Relaxed structures from a DFT study of gaseous ScCl3(C2H4); name: trichloro(ethylene)scandium

They can include metastable forms and fragments. An ion may have rearranged or come apart. Learned potentials proposed many of the starting structures.

The neutral form of ScCl3(C2H4) (2 C, 3 Cl, 4 H and 1 Sc atoms, singlet), relaxed in ωB97X-D3(BJ):
10
pbc="F F F"
Sc -0.836 -1.009 -0.646
Cl 0.757 -2.149 -1.82
Cl -1.75 -2.006 1.194
Cl -2.132 0.488 -1.79
C 0.244 0.779 1.033
C 1.073 0.766 -0.015
H 0.466 0.231 1.943
H -0.677 1.358 1.017
H 2.003 0.208 -0.001
H 0.851 1.334 -0.916

The cation of ScCl3(C2H4) (2 C, 3 Cl, 4 H and 1 Sc atoms, charge +1, doublet), relaxed in ωB97X-D3(BJ):
10
pbc="F F F"
Sc -0.661 -0.808 -1.407
Cl 1.026 -2.256 -1.496
Cl -1.634 -0.631 0.931
Cl -1.331 0.473 -3.092
C 0.011 0.088 1.352
C 0.562 0.789 0.169
H 0.619 -0.744 1.7
H -0.214 0.776 2.172
H 1.619 0.697 -0.058
H 0.003 1.616 -0.272

The anion of ScCl3(C2H4) (2 C, 3 Cl, 4 H and 1 Sc atoms, charge -1, doublet), relaxed in ωB97X-D3(BJ):
10
pbc="F F F"
Sc -0.527 -0.794 -0.698
Cl 1.004 -1.693 -2.308
Cl -1.22 -2.572 0.732
Cl -2.227 0.421 -1.843
C -0.127 0.799 1.018
C 1.039 0.638 0.263
H -0.267 0.261 1.95
H -0.814 1.615 0.816
H 1.842 -0.012 0.6
H 1.297 1.336 -0.529

The neutral form of ScCl2(C2H4) (2 C, 2 Cl, 4 H and 1 Sc atoms, doublet), relaxed in ωB97X-D3(BJ):
9
pbc="F F F"
Sc 0.729 -0.777 -0.789
Cl 3 -0.34 -0.709
Cl -0.502 -2.328 -1.988
C -0.422 0.061 1.044
C -0.555 0.982 0.012
H -1.21 -0.659 1.249
H 0.325 0.204 1.821
H 0.085 1.859 -0.035
H -1.451 0.998 -0.605

The cation of ScCl2(C2H4) (2 C, 2 Cl, 4 H and 1 Sc atoms, charge +1, singlet), relaxed in ωB97X-D3(BJ):
9
pbc="F F F"
Sc 0.595 -1.425 -0.448
Cl 2.59 -0.793 -1.144
Cl -0.927 -2.074 -1.907
C -0.274 1.12 0.06
C -0.453 0.267 1.081
H 0.617 1.738 -0.015
H -1.026 1.236 -0.717
H -1.388 -0.285 1.191
H 0.267 0.216 1.9

The anion of ScCl2(C2H4) (2 C, 2 Cl, 4 H and 1 Sc atoms, charge -1, singlet), relaxed in ωB97X-D3(BJ):
9
pbc="F F F"
Sc 1.163 0.306 -0.314
Cl 2.891 -1.383 -0.352
Cl 1.726 2.586 -0.888
C -0.865 -0.323 -0.544
C -0.543 -0.042 0.922
H -1.107 -1.363 -0.78
H -1.601 0.349 -0.995
H -0.57 -0.917 1.578
H -1.094 0.787 1.372
